Relaxed structures from a DFT study of the reaction Si2H6(g) → SiH3* + SiH3* (dissociative adsorption) at the two atoms of one dimer (bare Ge and bare Ge) on otherwise H-covered Si(001)-2×1

They can include metastable forms and reference structures, such as a clean host or a free molecule. Learned potentials proposed many of the starting structures, and made any amorphous part.

A slab (Ge2H52Si112), relaxed in r2SCAN+rVV10 with the first 64 atoms held:
166
Lattice="15.3748 0 0 0 15.3748 0 0 0 27.5" pbc="T T F"
H 1.922 0.789 6
H 5.766 0.789 6
H 9.609 0.789 6
H 13.453 0.789 6
H 1.922 3.055 6
H 5.766 3.055 6
H 9.609 3.055 6
H 13.453 3.055 6
H 1.922 4.633 6
H 5.766 4.633 6
H 9.609 4.633 6
H 13.453 4.633 6
H 1.922 6.899 6
H 5.766 6.899 6
H 9.609 6.899 6
H 13.453 6.899 6
H 1.922 8.476 6
H 5.766 8.476 6
H 9.609 8.476 6
H 13.453 8.476 6
H 1.922 10.742 6
H 5.766 10.742 6
H 9.609 10.742 6
H 13.453 10.742 6
H 1.922 12.32 6
H 5.766 12.32 6
H 9.609 12.32 6
H 13.453 12.32 6
H 1.922 14.586 6
H 5.766 14.586 6
H 9.609 14.586 6
H 13.453 14.586 6
Si 1.922 1.922 6.968
Si 5.766 1.922 6.968
Si 9.609 1.922 6.968
Si 13.453 1.922 6.968
Si 1.922 5.766 6.968
Si 5.766 5.766 6.968
Si 9.609 5.766 6.968
Si 13.453 5.766 6.968
Si 1.922 9.609 6.968
Si 5.766 9.609 6.968
Si 9.609 9.609 6.968
Si 13.453 9.609 6.968
Si 1.922 13.453 6.968
Si 5.766 13.453 6.968
Si 9.609 13.453 6.968
Si 13.453 13.453 6.968
Si 0 1.922 8.327
Si 3.844 1.922 8.327
Si 7.687 1.922 8.327
Si 11.531 1.922 8.327
Si 0 5.766 8.327
Si 3.844 5.766 8.327
Si 7.687 5.766 8.327
Si 11.531 5.766 8.327
Si 0 9.609 8.327
Si 3.844 9.609 8.327
Si 7.687 9.609 8.327
Si 11.531 9.609 8.327
Si 0 13.453 8.327
Si 3.844 13.453 8.327
Si 7.687 13.453 8.327
Si 11.531 13.453 8.327
Si 3.877 0 9.684
Si 7.655 0 9.683
Si 11.567 0 9.682
Si 15.344 0 9.682
Si 3.872 3.842 9.681
Si 7.656 3.844 9.684
Si 11.566 3.843 9.684
Si 15.338 3.844 9.685
Si 3.874 7.688 9.684
Si 7.66 7.688 9.685
Si 11.568 7.688 9.687
Si 15.338 7.688 9.686
Si 3.873 11.532 9.682
Si 7.656 11.53 9.685
Si 11.565 11.53 9.686
Si 15.338 11.53 9.686
Si 1.923 -0.001 10.958
Si 9.612 0.003 10.953
Si 1.919 3.843 10.958
Si 9.611 3.842 10.957
Si 1.92 7.688 10.958
Si 9.612 7.69 10.963
Si 1.92 11.53 10.959
Si 9.61 11.529 10.962
Si 5.767 0.001 11.125
Si 13.457 0.001 11.123
Si 5.762 3.836 11.117
Si 13.451 3.85 11.132
Si 5.768 7.689 11.118
Si 13.454 7.688 11.135
Si 5.763 11.536 11.12
Si 13.451 11.524 11.133
Si 1.922 1.922 12.274
Si 9.614 1.921 12.273
Si 1.917 5.765 12.274
Si 9.654 5.766 12.276
Si 1.918 9.609 12.276
Si 9.649 9.608 12.29
Si 1.922 13.452 12.274
Si 9.616 13.457 12.267
Si 5.767 1.921 12.529
Si 13.454 1.922 12.524
Si 5.75 5.763 12.509
Si 13.434 5.767 12.541
Si 5.754 9.612 12.517
Si 13.433 9.607 12.544
Si 5.766 13.454 12.527
Si 13.456 13.454 12.522
Si 7.787 5.699 13.72
Si 7.785 9.667 13.746
Si 0.109 1.922 13.767
Si 3.735 1.921 13.767
Si 7.801 1.917 13.766
Si 11.427 1.925 13.766
Si 0.102 5.766 13.765
Si 3.731 5.763 13.767
Si 11.424 5.834 13.818
Si 11.424 9.539 13.826
Si 0.103 9.607 13.767
Si 3.732 9.61 13.771
Si 0.109 13.452 13.767
Si 3.736 13.453 13.768
Si 7.803 13.462 13.757
Si 11.427 13.455 13.76
Ge 8.68 7.675 14.727
Si 0.717 0 14.986
Si 3.126 0 14.987
Si 8.414 -0.001 14.986
Si 10.822 0 14.982
Si 0.715 3.845 14.985
Si 3.123 3.841 14.987
Si 8.437 3.829 14.984
Si 10.845 3.861 14.972
Si 0.714 7.686 14.987
Si 3.123 7.685 14.985
Si 0.715 11.528 14.986
Si 3.125 11.532 14.988
Si 10.85 11.522 14.97
Si 8.44 11.558 14.982
Ge 11.102 7.681 15.425
H 0.184 0 16.381
H 3.662 0.001 16.381
H 0.184 3.842 16.381
H 3.662 3.846 16.38
H 11.351 3.834 16.377
H 7.877 3.867 16.368
H 7.586 7.421 16.356
H 0.187 7.685 16.384
H 3.663 7.681 16.379
H 0.184 11.531 16.382
H 3.663 11.53 16.382
H 7.877 11.561 16.367
H 11.365 11.567 16.372
H 7.875 15.369 16.378
H 11.355 15.372 16.377
H 6.147 9.302 16.79
Si 7.047 8.334 17.462
H 9.736 10.02 17.686
H 6.256 7.403 18.305
Si 8.854 9.272 18.608
H 9.607 8.176 19.263
H 8.306 10.187 19.642

A slab (Ge2H52Si112), relaxed in r2SCAN+rVV10 with the first 64 atoms held:
166
Lattice="15.3748 0 0 0 15.3748 0 0 0 27.5" pbc="T T F"
H 1.922 0.789 6
H 5.766 0.789 6
H 9.609 0.789 6
H 13.453 0.789 6
H 1.922 3.055 6
H 5.766 3.055 6
H 9.609 3.055 6
H 13.453 3.055 6
H 1.922 4.633 6
H 5.766 4.633 6
H 9.609 4.633 6
H 13.453 4.633 6
H 1.922 6.899 6
H 5.766 6.899 6
H 9.609 6.899 6
H 13.453 6.899 6
H 1.922 8.476 6
H 5.766 8.476 6
H 9.609 8.476 6
H 13.453 8.476 6
H 1.922 10.742 6
H 5.766 10.742 6
H 9.609 10.742 6
H 13.453 10.742 6
H 1.922 12.32 6
H 5.766 12.32 6
H 9.609 12.32 6
H 13.453 12.32 6
H 1.922 14.586 6
H 5.766 14.586 6
H 9.609 14.586 6
H 13.453 14.586 6
Si 1.922 1.922 6.968
Si 5.766 1.922 6.968
Si 9.609 1.922 6.968
Si 13.453 1.922 6.968
Si 1.922 5.766 6.968
Si 5.766 5.766 6.968
Si 9.609 5.766 6.968
Si 13.453 5.766 6.968
Si 1.922 9.609 6.968
Si 5.766 9.609 6.968
Si 9.609 9.609 6.968
Si 13.453 9.609 6.968
Si 1.922 13.453 6.968
Si 5.766 13.453 6.968
Si 9.609 13.453 6.968
Si 13.453 13.453 6.968
Si 0 1.922 8.327
Si 3.844 1.922 8.327
Si 7.687 1.922 8.327
Si 11.531 1.922 8.327
Si 0 5.766 8.327
Si 3.844 5.766 8.327
Si 7.687 5.766 8.327
Si 11.531 5.766 8.327
Si 0 9.609 8.327
Si 3.844 9.609 8.327
Si 7.687 9.609 8.327
Si 11.531 9.609 8.327
Si 0 13.453 8.327
Si 3.844 13.453 8.327
Si 7.687 13.453 8.327
Si 11.531 13.453 8.327
Si 3.877 0 9.684
Si 7.655 0 9.683
Si 11.567 0 9.681
Si 15.344 0 9.682
Si 3.873 3.843 9.682
Si 7.656 3.844 9.684
Si 11.566 3.844 9.684
Si 15.339 3.844 9.685
Si 3.875 7.688 9.684
Si 7.661 7.688 9.686
Si 11.567 7.687 9.688
Si 15.338 7.687 9.685
Si 3.873 11.532 9.682
Si 7.655 11.53 9.684
Si 11.565 11.53 9.685
Si 15.339 11.531 9.684
Si 1.923 0 10.958
Si 9.612 0 10.952
Si 1.92 3.844 10.958
Si 9.61 3.843 10.958
Si 1.92 7.687 10.958
Si 9.612 7.687 10.966
Si 1.919 11.531 10.958
Si 9.609 11.53 10.961
Si 5.767 -0.001 11.125
Si 13.457 0.002 11.122
Si 5.763 3.838 11.118
Si 13.452 3.849 11.131
Si 5.769 7.688 11.121
Si 13.454 7.687 11.135
Si 5.763 11.537 11.119
Si 13.453 11.526 11.13
Si 1.922 1.922 12.274
Si 9.617 1.919 12.269
Si 1.917 5.766 12.274
Si 9.647 5.764 12.284
Si 1.918 9.609 12.274
Si 9.648 9.608 12.289
Si 1.922 13.453 12.274
Si 9.614 13.456 12.268
Si 5.766 1.921 12.527
Si 13.454 1.922 12.524
Si 5.752 5.762 12.514
Si 13.436 5.766 12.54
Si 5.753 9.613 12.517
Si 13.437 9.609 12.54
Si 5.767 13.453 12.529
Si 13.456 13.455 12.52
Si 7.785 5.699 13.739
Si 7.785 9.676 13.746
Si 0.109 1.922 13.766
Si 3.735 1.921 13.767
Si 7.802 1.912 13.757
Si 11.427 1.925 13.766
Si 0.103 5.767 13.766
Si 3.73 5.764 13.768
Si 11.425 5.829 13.817
Si 11.429 9.547 13.818
Si 0.104 9.608 13.766
Si 3.73 9.611 13.768
Si 0.109 13.453 13.766
Si 3.735 13.453 13.767
Si 7.803 13.459 13.764
Si 11.428 13.456 13.757
Ge 8.671 7.686 14.732
Si 0.718 0 14.985
Si 3.126 0 14.986
Si 8.415 0.001 14.985
Si 10.822 0 14.981
Si 0.716 3.846 14.985
Si 3.124 3.842 14.987
Si 8.434 3.817 14.984
Si 10.843 3.858 14.975
Si 0.716 7.687 14.987
Si 3.126 7.687 14.985
Si 0.715 11.53 14.985
Si 3.123 11.533 14.987
Si 10.854 11.525 14.969
Si 8.444 11.556 14.992
Ge 11.1 7.687 15.4
H 0.184 0 16.38
H 3.662 0.001 16.38
H 7.875 0.003 16.378
H 0.184 3.842 16.381
H 3.662 3.845 16.38
H 7.869 3.823 16.366
H 11.349 3.83 16.381
H 0.187 7.687 16.383
H 3.668 7.688 16.378
H 7.688 7.766 16.424
H 0.183 11.532 16.38
H 3.661 11.531 16.38
H 7.884 11.538 16.378
H 11.379 11.573 16.366
H 11.356 15.371 16.375
H 8.877 5.971 17.524
H 9.863 9.979 17.655
Si 8.224 7.273 17.781
H 6.967 7.054 18.546
Si 9.614 8.934 18.673
H 10.887 8.337 19.137
H 8.907 9.541 19.831

A slab (Ge2H52Si112), relaxed in r2SCAN+rVV10 with the first 64 atoms held:
166
Lattice="15.3748 0 0 0 15.3748 0 0 0 27.5" pbc="T T F"
H 1.922 0.789 6
H 5.766 0.789 6
H 9.609 0.789 6
H 13.453 0.789 6
H 1.922 3.055 6
H 5.766 3.055 6
H 9.609 3.055 6
H 13.453 3.055 6
H 1.922 4.633 6
H 5.766 4.633 6
H 9.609 4.633 6
H 13.453 4.633 6
H 1.922 6.899 6
H 5.766 6.899 6
H 9.609 6.899 6
H 13.453 6.899 6
H 1.922 8.476 6
H 5.766 8.476 6
H 9.609 8.476 6
H 13.453 8.476 6
H 1.922 10.742 6
H 5.766 10.742 6
H 9.609 10.742 6
H 13.453 10.742 6
H 1.922 12.32 6
H 5.766 12.32 6
H 9.609 12.32 6
H 13.453 12.32 6
H 1.922 14.586 6
H 5.766 14.586 6
H 9.609 14.586 6
H 13.453 14.586 6
Si 1.922 1.922 6.968
Si 5.766 1.922 6.968
Si 9.609 1.922 6.968
Si 13.453 1.922 6.968
Si 1.922 5.766 6.968
Si 5.766 5.766 6.968
Si 9.609 5.766 6.968
Si 13.453 5.766 6.968
Si 1.922 9.609 6.968
Si 5.766 9.609 6.968
Si 9.609 9.609 6.968
Si 13.453 9.609 6.968
Si 1.922 13.453 6.968
Si 5.766 13.453 6.968
Si 9.609 13.453 6.968
Si 13.453 13.453 6.968
Si 0 1.922 8.327
Si 3.844 1.922 8.327
Si 7.687 1.922 8.327
Si 11.531 1.922 8.327
Si 0 5.766 8.327
Si 3.844 5.766 8.327
Si 7.687 5.766 8.327
Si 11.531 5.766 8.327
Si 0 9.609 8.327
Si 3.844 9.609 8.327
Si 7.687 9.609 8.327
Si 11.531 9.609 8.327
Si 0 13.453 8.327
Si 3.844 13.453 8.327
Si 7.687 13.453 8.327
Si 11.531 13.453 8.327
Si 3.878 0 9.686
Si 7.655 0 9.685
Si 11.565 0 9.684
Si 15.343 0 9.683
Si 3.874 3.843 9.684
Si 7.655 3.845 9.686
Si 11.563 3.842 9.682
Si 15.339 3.844 9.684
Si 3.874 7.687 9.684
Si 7.659 7.687 9.684
Si 11.568 7.687 9.683
Si 15.338 7.687 9.684
Si 3.875 11.531 9.684
Si 7.655 11.53 9.686
Si 11.564 11.533 9.682
Si 15.34 11.531 9.684
Si 1.923 0 10.959
Si 9.61 0 10.958
Si 1.92 3.843 10.958
Si 9.61 3.842 10.959
Si 1.919 7.687 10.958
Si 9.613 7.687 10.958
Si 1.921 11.531 10.958
Si 9.611 11.534 10.958
Si 5.767 0 11.129
Si 13.455 0 11.123
Si 5.763 3.841 11.126
Si 13.45 3.845 11.125
Si 5.767 7.687 11.121
Si 13.453 7.687 11.13
Si 5.763 11.533 11.126
Si 13.451 11.53 11.125
Si 1.922 1.922 12.275
Si 9.613 1.921 12.275
Si 1.915 5.765 12.274
Si 9.65 5.767 12.277
Si 1.916 9.609 12.274
Si 9.652 9.609 12.275
Si 1.922 13.452 12.275
Si 9.613 13.454 12.275
Si 5.767 1.922 12.533
Si 13.452 1.921 12.522
Si 5.754 5.768 12.523
Si 13.429 5.762 12.528
Si 5.754 9.605 12.523
Si 13.43 9.613 12.528
Si 5.768 13.452 12.533
Si 13.452 13.453 12.522
Si 7.796 5.715 13.737
Si 7.799 9.66 13.733
Si 0.107 1.921 13.765
Si 3.734 1.922 13.77
Si 7.801 1.919 13.771
Si 11.426 1.925 13.767
Si 0.09 5.759 13.753
Si 3.725 5.767 13.776
Si 11.427 5.834 13.81
Si 11.428 9.541 13.809
Si 0.091 9.615 13.753
Si 3.725 9.607 13.776
Si 0.107 13.452 13.766
Si 3.734 13.452 13.771
Si 7.802 13.455 13.772
Si 11.426 13.45 13.767
Ge 8.709 7.688 14.744
Si 0.715 0 14.986
Si 3.123 0 14.989
Si 8.415 0 14.99
Si 10.823 0 14.984
Si 0.709 3.846 14.984
Si 3.118 3.843 14.99
Si 8.439 3.833 14.987
Si 10.847 3.863 14.971
Si 0.673 7.687 14.968
Si 3.072 7.687 14.979
Si 0.709 11.527 14.984
Si 3.118 11.531 14.991
Si 8.439 11.54 14.987
Si 10.848 11.511 14.971
Ge 11.139 7.688 15.416
H 5.86 8.897 16.194
H 5.88 6.453 16.281
H 0.18 0 16.38
H 3.658 0 16.384
H 7.878 0 16.384
H 11.356 0 16.379
H 0.175 3.846 16.378
H 11.357 3.837 16.375
H 3.654 3.851 16.385
H 7.882 3.868 16.374
H 0.147 7.687 16.366
H 3.55 7.686 16.398
H 0.175 11.527 16.379
H 3.655 11.524 16.386
H 7.881 11.5 16.374
H 11.357 11.538 16.375
H 7.916 7.703 16.582
Si 6.407 7.702 16.877
Si 6.204 7.79 19.207
H 4.763 7.764 19.562
H 6.821 9.043 19.702
H 6.891 6.618 19.8
